Relaxed structures: amorphous SiO2/HfO2 with an oxide layer of 50% Pa and 50% Ti

Each slab has the added oxide between SiO2 below and HfO2 above. Learned potentials melted, quenched and relaxed it. DFT then relaxed only its middle, for up to 12 steps.

A slab (Hf24O114Pa4Si24Ti4), relaxed in r2SCAN:
170
Lattice="10.5 0 0 0 10.5 0 0 0 29" pbc="T T F"
O 8.543 4.627 5.139
O 1.223 1.496 5.17
O 0.797 4.043 5.163
O 10.306 6.548 5.161
O 5.775 4.204 5.4
O 3.434 2.932 5.455
O 0.224 9.252 5.499
Si 10.056 5 5.644
Si 1.808 2.898 5.779
Si 1.114 0.074 5.952
Si 7.151 4.893 5.963
O 6.842 6.506 5.995
O 2.092 7.518 5.992
Si 0.482 7.724 6.043
O 2.669 10.062 6.005
O 4.549 8.046 6.301
Si 4.738 3.371 6.357
Si 3.081 8.616 6.639
Si 5.918 7.465 6.932
O 5.706 2.26 7.128
O 0.391 0.531 7.32
O 10.038 4.964 7.275
O 1.788 3.089 7.417
O 7.397 4.171 7.41
O 6.677 8.809 7.414
O 8.363 1.619 7.505
O 4.088 4.281 7.554
O 0.072 7.45 7.619
Si 7.131 2.637 7.895
Si 9.507 0.617 8.127
O 5.611 6.534 8.225
O 2.691 8.867 8.204
O 8.942 9.605 8.232
Si 2.647 4.184 8.289
O 1.87 5.605 8.279
Si 0.286 5.98 8.3
Si 7.537 9.067 8.76
O 6.988 2.506 9.498
O 9.863 1.14 9.62
Si 6.355 6.57 9.624
O 7.58 7.652 9.559
O 10.096 5.863 9.74
O 6.775 10.122 9.697
Si 2.719 9.287 9.762
O 2.84 3.894 9.905
O 6.98 5.203 10.169
O 4.274 9.455 10.209
O 2.132 0.202 10.351
O 1.711 8.194 10.438
O 5.145 6.971 10.604
Si 5.638 10.006 10.861
Si 6.925 2.038 11.037
Si 9.686 0.624 11.15
O 9.863 9.482 11.173
O 5.597 1.092 11.309
Si 10.2 5.583 11.332
Si 2.352 3.949 11.47
O 0.803 4.414 11.527
O 8.207 1.191 11.582
Si 0.593 8.48 11.613
Si 7.228 4.958 11.756
O 6.697 3.398 11.938
O 8.827 5.029 11.988
O 0.053 7.006 12.039
O 6.107 8.939 11.999
Ti 2.06 0.717 12.108
O 2.766 2.494 12.083
Si 5.46 7.412 12.127
O 0.283 1.223 12.172
O 3.064 4.928 12.609
O 6.505 6.193 12.584
O 1.418 9.24 12.788
O 4.082 7.55 12.887
O 3.403 0.19 13.266
O 6.128 1.014 13.918
Pa 4.669 2.432 13.987
O 8.252 9.007 14.049
Hf 3.088 8.759 14.111
Si 2.637 5.245 14.181
O 6.118 4.021 14.345
Ti 7.53 0.073 14.642
O 2.338 6.792 14.596
O 8.811 1.297 14.832
O 1.454 4.305 14.78
O 2.896 2.054 15.035
O 4.771 8.943 15.031
O 3.844 4.616 15.121
O 10.319 6.808 15.287
Ti 8.734 7.738 15.288
O 8.398 4.244 15.629
O 7.07 6.968 15.686
O 5.12 2.569 16.125
Pa 6.371 4.739 16.238
O 2.031 8.861 16.151
Ti 1.255 7.072 16.349
O 6.802 10.306 16.326
Pa 9.297 2.632 16.401
Pa 2.451 3.422 16.565
Hf 5.707 8.354 16.628
O 9.111 8.796 16.631
O 0.338 4.05 17.155
O 2.336 5.767 17.153
O 4.835 6.679 17.231
O 1.222 1.494 17.302
O 7.273 2.641 17.445
Hf 5.577 1.109 17.523
O 4.521 9.779 17.635
O 9.263 1.005 17.693
Hf 2.474 10.046 17.848
O 3.576 1.533 17.899
O 7.288 5.336 17.957
O 0.202 6.752 18.028
O 6.985 8.262 18.289
Hf 8.582 9.634 18.381
O 3.855 4.215 18.456
O 0.492 9.735 18.684
Hf 3.707 6.239 18.819
O 2.588 8.191 18.846
O 6.945 0.31 18.885
Hf 0.27 4.765 19.035
Hf 0.385 1.426 19.219
O 9.49 3.094 19.189
Hf 7.691 2.079 19.438
O 1.608 3.207 19.415
Hf 7.45 6.714 19.424
O 5.58 2.241 19.451
Hf 3.567 2.536 19.617
Hf 0.615 7.871 19.592
O 9.082 8.239 19.724
O 2.255 0.687 19.893
O 1.858 5.89 19.933
O 5.546 6.066 19.935
O 9.122 0.603 20.043
O 9.181 5.656 19.991
O 0.355 1.834 21.583
O 3.862 1.83 21.578
O 7.367 1.83 21.578
O 0.365 7.086 21.592
O 3.871 7.085 21.584
O 7.366 7.083 21.587
O 0.363 4.56 21.781
O 3.866 4.557 21.769
O 7.365 4.556 21.778
O 0.361 9.805 21.784
O 3.862 9.805 21.777
O 7.365 9.802 21.78
Hf 2.111 0.422 22.067
Hf 5.614 0.419 22.061
Hf 9.111 0.423 22.068
Hf 2.116 5.676 22.068
Hf 5.616 5.674 22.066
Hf 9.113 5.675 22.074
Hf 0.361 3.087 23.168
Hf 3.864 3.087 23.16
Hf 7.362 3.083 23.165
Hf 0.363 8.338 23.177
Hf 3.864 8.336 23.171
Hf 7.363 8.335 23.174
O 2.111 1.795 23.535
O 5.614 1.791 23.53
O 9.109 1.792 23.541
O 2.122 7.044 23.542
O 5.614 7.041 23.544
O 9.112 7.043 23.549
O 2.117 4.235 23.59
O 5.611 4.233 23.591
O 9.111 4.234 23.598
O 2.113 9.487 23.598
O 5.613 9.485 23.594
O 9.111 9.486 23.602

A slab (Hf24O114Pa4Si24Ti4), relaxed in r2SCAN:
170
Lattice="10.5 0 0 0 10.5 0 0 0 30" pbc="T T F"
O 5.078 5.465 5.542
O 4.267 8.167 5.488
O 4.216 2.88 5.617
O 3.462 0.288 5.731
O 9.48 2.924 5.928
O 1.594 2.156 6.01
O 6.843 3.628 5.981
O 1.657 8.867 6.127
Si 5.261 3.991 6.242
Si 5.203 6.975 6.167
Si 3.259 9.254 6.238
Si 3.172 1.799 6.287
O 6.788 7.422 6.27
O 10.28 0.239 6.364
O 8.656 5.58 6.451
O 9.494 8.159 6.499
Si 0.085 1.847 6.559
Si 8.335 3.964 6.555
Si 8.275 7.118 6.931
Si 0.212 9.227 6.851
O 4.516 6.729 7.607
O 3.715 9.208 7.809
O 3.427 1.845 7.898
O 4.916 3.97 7.854
O 8.313 3.641 8.136
O 0.013 2.103 8.161
O 0.502 9.185 8.469
O 8.092 7.309 8.552
Si 3.869 7.798 8.607
Si 4.4 2.756 8.827
Si 9.313 2.744 9.029
O 2.362 7.375 9.034
O 5.733 1.923 9.222
Si 1.142 8.239 9.622
O 8.297 1.563 9.686
O 3.538 3.454 9.982
Si 8.807 7.213 9.995
O 10.434 7.24 10.034
O 4.424 8.326 10.064
O 10.164 3.337 10.286
Si 6.883 2.04 10.371
O 8.239 5.844 10.599
O 7.301 3.545 10.751
O 1.904 9.042 10.836
O 8.278 8.437 10.899
Si 3.489 8.984 11.275
Si 3.24 3.991 11.471
O 6.119 1.431 11.7
O 1.655 4.237 11.723
Si 7.965 4.689 11.671
O 4.088 5.369 11.729
O 3.934 10.488 11.707
Si 0.155 3.558 11.827
O 6.175 7.285 11.907
Si 7.592 8.029 12.308
Si 4.653 1.278 12.426
O 3.793 2.75 12.396
O 9.393 4.421 12.415
Si 4.799 6.655 12.44
O 3.705 7.876 12.492
O 6.783 4.798 12.765
O 0.275 2.362 12.909
O 8.54 6.996 13.12
O 7.326 9.425 13.081
O 4.606 1.212 14.025
O 5.113 6.237 14.022
Si 6.27 5.035 14.267
O 10.404 10.474 14.368
O 2.33 9.296 14.61
Si 6.865 9.459 14.634
Ti 0.164 1.718 14.653
O 0.085 7.897 14.739
O 5.278 9.167 14.676
Ti 9.409 6.538 14.752
Ti 3.944 2.768 14.915
O 5.461 3.777 14.851
O 7.61 5.299 15.133
Si 0.786 9.302 15.087
O 2.746 4.126 15.194
O 10.39 4.997 15.259
O 7.541 8.151 15.327
O 7.225 0.343 15.394
O 1.797 1.679 15.418
Pa 3.798 7.978 15.518
O 9.402 2.1 16.016
O 2.202 6.841 16.221
O 4.046 2.14 16.644
Hf 1.747 5.016 16.638
O 9.266 6.595 16.678
O 0.954 9.731 16.668
O 4.992 6.882 16.784
Ti 8.088 0.878 16.918
Hf 2.577 0.608 17.026
Pa 8.684 4.426 16.963
O 3.871 9.601 17.126
O 8.742 9.646 17.126
O 7.157 2.781 17.164
Hf 7.722 7.718 17.264
O 7.082 5.802 17.783
O 0.222 4.42 17.955
O 6.353 0.58 18.146
O 3.069 4.821 18.268
Pa 5.439 2.472 18.397
O 1.374 0.828 18.607
Hf 5.132 6.353 18.75
O 6.281 8.18 18.681
O 9.028 0.954 18.76
O 1.024 7.872 18.823
Pa 10.396 9.568 18.805
O 3.824 0.973 18.875
O 8.835 7.932 19.008
O 8.515 4.128 19.053
O 3.794 7.891 19.127
Hf 4.886 9.657 19.127
O 5.371 4.41 19.391
Hf 10.369 4.314 20.047
O 6.625 2.476 20.225
O 1.402 2.98 20.299
Hf 2.972 4.385 20.315
Hf 2.414 0.996 20.436
Hf 7.969 0.992 20.444
O 1.33 5.72 20.423
Hf 2.249 7.686 20.393
O 6.491 6.402 20.472
Hf 7.556 8.159 20.485
O 6.526 9.901 20.484
Hf 7.287 4.556 20.575
O 1.313 9.673 20.56
O 3.851 2.6 20.885
O 9.06 5.752 20.928
O 3.82 6.143 20.888
O 9.074 9.694 20.883
O 3.835 9.838 20.858
O 9.17 2.699 20.985
O 2.646 0.891 22.547
O 7.896 0.888 22.548
O 2.646 4.389 22.549
O 7.893 4.39 22.549
O 2.646 7.89 22.547
O 7.896 7.886 22.547
O 5.173 0.89 22.748
O 10.426 0.887 22.747
O 5.174 4.393 22.747
O 10.424 4.384 22.748
O 5.175 7.89 22.746
O 10.424 7.887 22.745
Hf 4.063 2.641 23.032
Hf 9.313 2.635 23.033
Hf 4.062 6.141 23.032
Hf 9.313 6.136 23.032
Hf 4.063 9.639 23.032
Hf 9.314 9.638 23.032
Hf 1.402 0.885 24.135
Hf 6.649 0.888 24.135
Hf 1.399 4.384 24.135
Hf 6.648 4.39 24.136
Hf 1.399 7.886 24.134
Hf 6.651 7.888 24.134
O 2.697 2.637 24.505
O 7.944 2.637 24.504
O 2.697 6.14 24.506
O 7.948 6.141 24.507
O 2.697 9.637 24.505
O 7.946 9.641 24.504
O 0.256 2.635 24.56
O 5.503 2.642 24.56
O 0.257 6.136 24.557
O 5.506 6.142 24.559
O 0.256 9.636 24.559
O 5.505 9.638 24.559

A slab (Hf24O114Pa4Si24Ti4), relaxed in r2SCAN:
170
Lattice="10.5 0 0 0 10.5 0 0 0 29" pbc="T T F"
O 6.141 0.869 5.103
O 4.824 8.987 5.224
O 6.362 3.542 5.33
O 5.346 5.989 5.281
O 8.602 1.873 5.39
O 3.577 0.885 5.723
Si 7.016 2.098 5.73
Si 4.957 0.007 5.831
O 0.947 1.643 5.864
O 10.083 3.88 5.853
O 9.335 6.486 5.914
Si 5.143 7.518 5.891
O 1.465 5.712 5.957
Si 9.977 2.309 6.199
Si 5.979 4.816 6.26
Si 10.425 5.354 6.409
O 6.708 7.78 6.371
Si 2.174 0.802 6.544
O 1.809 9.721 6.516
Si 7.979 6.825 6.79
O 3.753 7.246 6.754
O 7.331 5.355 6.979
Si 2.366 6.455 7.108
O 6.782 2.084 7.343
O 5.356 10.391 7.429
O 5.014 4.557 7.54
O 9.706 1.882 7.745
O 1.222 7.476 7.653
Si 1.21 9.049 7.863
O 10.347 5.186 8.025
O 2.41 1.189 8.14
O 8.545 7.534 8.109
O 10.334 9.829 8.139
Si 6.513 0.741 8.2
O 2.702 5.34 8.235
O 7.905 10.429 8.218
Si 9.359 0.531 8.58
Si 4.13 4.897 8.856
O 2.196 9.295 9.204
Si 2.477 2.352 9.281
O 1.073 3.129 9.283
O 3.716 3.387 9.406
Si 0.049 4.372 9.352
O 5.786 1.183 9.6
O 9.129 3.849 9.929
O 4.948 5.667 9.97
O 9.393 0.76 10.205
O 4.143 8.007 10.44
O 0.64 5.398 10.457
Si 2.694 8.714 10.616
O 2.645 1.517 10.707
Si 5.151 6.878 11.021
O 6.68 7.408 11.117
O 1.479 7.774 11.121
Si 8.469 3.781 11.387
Si 0.377 6.673 11.386
O 9.345 7.152 11.407
Si 8.37 0.817 11.457
O 7.709 2.344 11.484
O 7.033 10.403 11.457
Pa 5.273 1.05 11.625
O 7.6 5.088 11.725
O 3.043 9.689 11.909
Si 7.874 6.695 11.953
Si 2.08 1.831 12.212
O 1.674 3.392 12.191
O 9.622 3.752 12.537
O 4.776 6.366 12.504
O 5.326 2.763 12.569
O 0.985 0.789 12.819
O 9.012 0.547 12.889
Si 0.57 4.299 12.935
O 0.713 5.945 12.85
O 3.304 1.488 13.206
O 7.859 7.008 13.551
Ti 2.199 9.931 13.621
O 1.158 8.558 13.825
O 5.58 0.511 13.908
Ti 4.889 6.261 14.316
Ti 9.963 0.427 14.407
O 5.752 8.3 14.364
O 0.827 4.192 14.496
Hf 4.685 2.572 14.573
O 4.605 4.517 14.574
O 3.225 6.772 14.718
Si 5.231 9.744 14.855
O 3.594 9.792 15.007
O 1.2 0.244 15.302
O 9.687 1.996 15.315
Pa 1.244 6.72 15.284
O 8.97 9.667 15.254
Pa 7.78 7.864 15.535
O 6.431 2.681 15.608
O 2.99 2.283 15.747
O 9.71 6.964 15.66
O 6.237 6.228 15.897
Hf 1.154 2.997 16.05
O 5.896 9.859 16.328
Hf 8.145 2.859 16.477
O 1.977 8.225 16.453
O 2.092 4.758 16.575
O 9.91 4.111 16.794
Pa 2.472 10.275 17.031
O 7.977 1.343 17.698
O 0.752 1.62 17.671
O 4.368 1.121 17.801
O 7.913 6.761 17.811
O 7.637 4.238 17.885
Hf 6.11 5.564 17.853
O 4.303 6.699 17.891
O 7.961 9.363 17.897
O 0.694 6.306 18.062
Hf 6.242 0.246 18.16
Ti 9.454 5.193 18.237
O 0.738 9.447 18.198
Hf 2.776 5.369 18.291
Hf 9.566 0.04 18.393
O 4.689 4.169 18.396
O 3.323 9.285 18.649
Hf 4.181 2.391 19.386
O 2.4 3.784 19.38
O 10.024 4.059 19.427
O 6.002 9.131 19.41
Hf 0.608 7.79 19.452
Hf 4.388 7.905 19.507
Hf 7.805 7.981 19.454
Hf 0.801 2.516 19.558
O 6.111 6.542 19.792
O 9.485 9.083 19.843
O 9.746 1.224 19.932
O 2.51 1.311 19.934
O 5.881 1.378 19.851
O 9.458 6.593 19.889
O 2.523 6.797 19.889
O 0.778 2.5 21.589
O 4.272 2.502 21.587
O 7.78 2.499 21.586
O 0.777 7.749 21.584
O 7.78 7.75 21.581
O 4.272 7.751 21.584
O 0.783 5.221 21.78
O 4.28 5.225 21.779
O 7.782 5.223 21.773
O 0.781 10.473 21.778
O 4.28 10.476 21.778
O 7.781 10.474 21.779
Hf 2.53 1.094 22.071
Hf 6.031 1.091 22.07
Hf 9.532 1.091 22.071
Hf 2.53 6.342 22.07
Hf 6.032 6.341 22.065
Hf 9.533 6.34 22.067
Hf 0.781 3.756 23.173
Hf 4.28 3.759 23.17
Hf 7.782 3.757 23.166
Hf 0.78 9.004 23.169
Hf 4.279 9.008 23.168
Hf 7.781 9.004 23.167
O 2.529 2.466 23.543
O 6.029 2.467 23.538
O 9.531 2.464 23.541
O 2.528 7.716 23.539
O 6.03 7.715 23.533
O 9.53 7.712 23.536
O 2.533 4.908 23.6
O 6.033 4.907 23.593
O 9.53 4.907 23.596
O 2.531 10.157 23.598
O 6.03 10.155 23.596
O 9.531 10.154 23.598

A slab (Hf24O114Pa4Si24Ti4), relaxed in r2SCAN:
170
Lattice="10.5 0 0 0 10.5 0 0 0 29" pbc="T T F"
O 1.266 4.502 5.069
O 9.204 5.132 5.246
O 0.423 7.21 5.177
O 2.024 1.841 5.394
O 6.231 4.824 5.434
O 7.524 7.031 5.502
O 1.295 9.807 5.462
Si 0.225 5.643 5.633
O 9.134 9.117 5.617
O 6.347 9.361 5.583
O 3.734 3.728 5.778
Si 7.704 5.474 5.84
Si 2.143 3.384 5.898
Si 0.193 8.676 5.902
O 3.873 10.435 5.986
Si 2.305 0.413 6.128
Si 7.675 8.526 6.064
Si 4.957 4.532 6.462
Si 5.14 9.681 6.659
O 4.251 5.845 7.101
O 0.579 5.734 7.227
O 1.551 3.405 7.44
O 7.866 5.01 7.389
O 4.654 8.32 7.398
O 0.396 8.59 7.494
O 2.048 0.667 7.711
O 5.615 3.677 7.679
O 7.579 8.41 7.689
O 5.914 10.472 7.861
O 7.849 2.363 8.128
Si 7.139 3.821 8.208
Si 4.088 7.032 8.188
Si 1.022 4.642 8.351
O 2.556 7.418 8.538
Si 7.001 9.549 8.684
Si 1.189 8.236 8.842
O 8.264 0.04 9.043
O 10.216 3.987 9.07
Si 1.963 0.629 9.298
O 5.172 6.593 9.394
Si 7.964 1.539 9.521
O 0.788 1.63 9.621
O 1.954 5.107 9.582
O 6.935 4.477 9.654
O 7.911 6.914 9.709
O 1.522 9.566 9.721
O 0.088 7.412 9.824
Si 6.578 6.023 10.038
Si 10.466 2.856 10.216
O 6.497 9.183 10.164
O 3.152 0.843 10.334
O 6.623 1.826 10.412
O 9.08 2.128 10.532
Si 9.241 6.955 10.663
Si 1.896 4.739 11.191
O 9.267 5.423 11.304
O 4.262 8.892 11.255
O 0.802 3.553 11.412
O 3.37 4.215 11.517
O 6.669 5.756 11.657
Ti 5.963 9.656 11.878
Si 6.844 2.095 12.025
O 8.867 7.839 11.996
Pa 2.834 9.984 12.047
O 1.525 6.024 12.116
Si 8.003 4.961 12.249
O 7.833 3.366 12.378
O 7.139 0.58 12.528
O 5.476 2.576 12.757
O 4.623 0.162 12.904
Ti 4.389 4.071 12.996
O 6.394 8.307 13.014
O 1.49 0.693 13.148
O 4.796 5.798 13.376
O 2.74 8.048 13.392
Si 1.672 6.805 13.538
Ti 7.961 7.535 13.598
O 8.171 5.662 13.723
O 0.274 7.546 13.901
O 3.399 3.361 14.268
O 2.273 5.875 14.71
Si 1.509 0.705 14.802
Pa 4.555 7.312 14.782
O 8.763 8.727 14.895
O 3.093 0.51 15.097
Pa 5.062 1.284 15.066
O 6.217 3.374 15.218
Si 10.396 8.491 15.195
O 0.604 9.927 15.223
O 6.745 7.229 15.317
O 5.351 9.587 15.265
O 0.962 2.002 15.604
O 7.027 0.847 15.872
Hf 2.879 4.376 16.043
O 4.593 5.432 15.999
Hf 7.066 9.193 16.233
Pa 7.111 4.706 16.369
O 0.173 7.649 16.487
O 3.666 7.866 16.484
O 3.969 2.593 16.622
O 8.646 3.078 16.639
O 0.65 4.644 16.92
Hf 0.114 2.723 17.247
O 8.416 5.913 17.399
O 8.281 9.93 17.653
Hf 7.671 1.527 17.797
O 6.199 8.285 17.849
O 2.843 5.316 17.894
O 2.51 0.056 18.006
O 5.585 0.627 18.012
Hf 0.414 6.477 18.088
O 5.89 5.822 18.182
Hf 4.089 6.954 18.219
O 6.676 3.287 18.257
O 9.566 1.479 18.448
Hf 3.709 1.554 18.389
O 1.817 2.73 18.515
O 1.958 7.653 18.687
Ti 7.601 6.99 18.89
O 9.477 7.689 18.953
Hf 5.819 9.687 19.54
Hf 9.165 9.715 19.535
O 4.17 3.111 19.642
Hf 2.401 4.314 19.638
O 4.24 8.377 19.595
Hf 2.353 9.427 19.578
Hf 5.758 4.406 19.661
O 0.735 5.431 19.864
O 7.51 0.507 19.966
O 7.428 8.436 20.018
O 0.536 10.235 20.031
O 4.028 0.338 20.111
O 4.069 5.635 20.069
O 7.453 5.636 20.098
O 2.305 4.382 21.729
O 5.808 4.374 21.732
O 9.305 4.378 21.729
O 2.3 9.628 21.729
O 5.806 9.625 21.734
O 9.296 9.628 21.732
O 5.805 1.649 21.937
O 2.305 1.653 21.93
O 9.303 1.653 21.933
O 2.303 6.905 21.915
O 5.802 6.899 21.922
O 9.3 6.902 21.919
Hf 0.552 0.538 22.218
Hf 4.053 0.538 22.225
Hf 7.554 0.536 22.226
Hf 0.551 5.787 22.207
Hf 4.051 5.785 22.213
Hf 7.552 5.783 22.213
Hf 2.305 3.124 23.315
Hf 5.807 3.121 23.319
Hf 9.307 3.124 23.317
Hf 2.301 8.369 23.308
Hf 5.803 8.366 23.313
Hf 9.301 8.367 23.311
O 0.556 1.972 23.746
O 0.554 4.413 23.68
O 4.052 4.412 23.684
O 7.557 4.411 23.687
O 0.553 7.217 23.735
O 4.049 7.217 23.739
O 7.552 7.215 23.739
O 0.548 9.658 23.683
O 4.048 9.656 23.687
O 7.55 9.655 23.692
O 4.054 1.972 23.751
O 7.556 1.97 23.754

A slab (Hf24O114Pa4Si24Ti4), relaxed in r2SCAN:
170
Lattice="10.5 0 0 0 10.5 0 0 0 30" pbc="T T F"
O 4.432 2.27 5.474
O 1.666 3.479 5.591
O 6.175 0.134 5.76
O 9.395 3.806 5.819
O 7.003 2.709 5.892
O 8.606 9.774 6.143
Si 5.783 1.675 6.201
Si 3.135 2.977 6.207
O 7.207 5.324 6.434
O 6.801 7.912 6.416
Si 0.353 3.848 6.543
Si 7.929 3.869 6.545
O 0.163 8.031 6.466
Si 7.053 9.508 6.586
O 0.58 0.2 6.7
O 3.737 4.37 6.772
O 2.503 6.864 6.919
Si 10.016 9.482 6.883
O 2.725 1.775 7.213
O 0.433 5.36 7.159
Si 6.63 6.561 7.321
Si 0.928 6.899 7.372
Si 3.577 5.791 7.518
O 5.041 6.431 7.61
Si 1.262 1.297 7.702
O 0.365 2.667 7.689
O 5.627 1.62 7.836
O 8.175 3.65 8.132
O 6.676 9.743 8.159
O 9.646 9.429 8.451
O 7.392 6.573 8.766
Si 6.426 0.661 8.893
O 2.892 5.455 8.95
O 0.65 7.372 8.927
O 1.536 0.612 9.131
O 7.923 1.244 9.156
Si 7.976 2.832 9.52
Si 10.263 8.531 9.653
O 5.615 0.237 10.21
O 6.481 3.179 10.153
O 9.412 5.497 10.202
Si 8.2 6.562 10.166
O 1.189 4.14 10.447
Si 2.605 4.956 10.418
O 8.962 7.96 10.446
O 9.173 3.053 10.606
O 3.862 3.941 10.615
Si 1.59 0.176 10.686
O 0.706 9.307 10.707
Si 10.167 4.296 10.962
O 3.142 10.373 11.078
Si 5.206 3.271 11.172
O 2.482 6.334 11.283
O 7.184 6.181 11.357
Si 4.637 0.325 11.492
O 1.008 1.228 11.765
O 4.753 1.897 11.874
O 5.678 4.178 12.415
O 4.846 6.642 12.398
Si 6.16 5.722 12.501
O 10.319 4.596 12.596
O 5.147 9.957 12.753
Ti 3.15 6.759 12.938
O 2.538 4.632 13.089
O 10.357 9.96 13.375
Si 1.047 5.139 13.531
O 1.068 6.778 13.539
Ti 0.9 1.129 13.63
O 3.176 8.489 13.645
O 2.683 1.827 13.814
O 6.764 5.728 13.961
Si 4.637 9.174 14.102
O 10.483 2.39 14.317
O 5.717 8.12 14.644
Pa 3.597 3.297 14.715
Pa 0.261 8.602 14.677
O 5.471 2.341 14.825
O 8.013 3.091 14.821
O 3.433 6.115 14.894
O 8.445 8.591 14.859
O 1.019 4.689 15.107
Ti 9.551 4.025 15.283
O 8.978 5.771 15.303
O 4.285 10.245 15.287
O 1.429 10.349 15.309
Hf 7.231 6.911 15.378
Si 6.93 2.138 15.501
O 7.421 0.573 15.617
Si 8.039 9.665 16.058
O 2.789 2.154 16.438
O 0.682 7.55 16.431
Hf 2.94 0.07 16.633
O 3.879 4.362 16.724
Pa 2.557 6.238 16.671
O 9.487 9.683 16.833
O 7.025 8.692 16.897
O 6.697 2.714 17.025
O 9.733 3.665 17.003
O 3.301 8.41 17.089
O 6.661 5.969 17.178
Ti 6.656 4.239 17.913
O 1.807 4.839 18.139
Hf 3.204 3.108 18.287
O 4.035 1.118 18.354
O 1.673 9.902 18.403
O 8.792 1.413 18.571
O 8.706 6.939 18.58
Pa 10.23 8.511 18.568
O 4.647 6.781 18.694
Hf 6.632 7.829 18.654
O 1.378 2.202 18.791
Hf 9.968 2.951 18.802
O 1.579 7.238 18.838
O 5.214 3.977 19.028
Hf 3.322 8.409 19.142
O 8.003 4.172 19.159
O 5.282 9.23 19.325
O 8.002 9.196 19.409
O 10.32 4.512 20.138
Hf 8.481 0.462 20.219
Hf 1.516 0.642 20.16
Hf 4.792 0.562 20.171
O 3.071 4.416 20.244
Hf 1.484 5.652 20.155
Hf 8.681 5.765 20.233
O 10.359 9.803 20.205
Hf 4.714 5.544 20.274
O 6.704 6.584 20.478
O 3.107 9.819 20.544
O 6.651 1.34 20.643
O 3.232 1.813 20.724
O 10.175 1.764 20.732
O 3.21 6.967 20.75
O 10.253 7.018 20.687
O 4.951 5.779 22.35
O 1.453 0.527 22.351
O 4.954 0.53 22.351
O 8.461 0.526 22.351
O 1.452 5.776 22.352
O 8.46 5.778 22.351
O 1.452 3.055 22.547
O 4.949 3.058 22.544
O 8.45 3.055 22.549
O 4.949 8.306 22.547
O 8.446 8.304 22.549
O 1.449 8.305 22.55
Hf 3.2 1.943 22.834
Hf 6.699 1.945 22.835
Hf 10.201 1.942 22.834
Hf 3.198 7.194 22.836
Hf 6.697 7.193 22.837
Hf 10.198 7.192 22.837
Hf 1.452 4.528 23.936
Hf 4.95 4.529 23.934
Hf 8.453 4.528 23.936
Hf 1.45 9.779 23.936
Hf 4.95 9.78 23.936
Hf 8.45 9.778 23.936
O 3.199 0.574 24.307
O 6.702 0.573 24.305
O 10.202 0.572 24.309
O 3.2 5.824 24.309
O 6.701 5.822 24.306
O 10.202 5.823 24.311
O 3.202 3.383 24.36
O 6.698 3.383 24.36
O 10.201 3.382 24.358
O 3.2 8.634 24.361
O 6.696 8.632 24.364
O 10.197 8.632 24.361
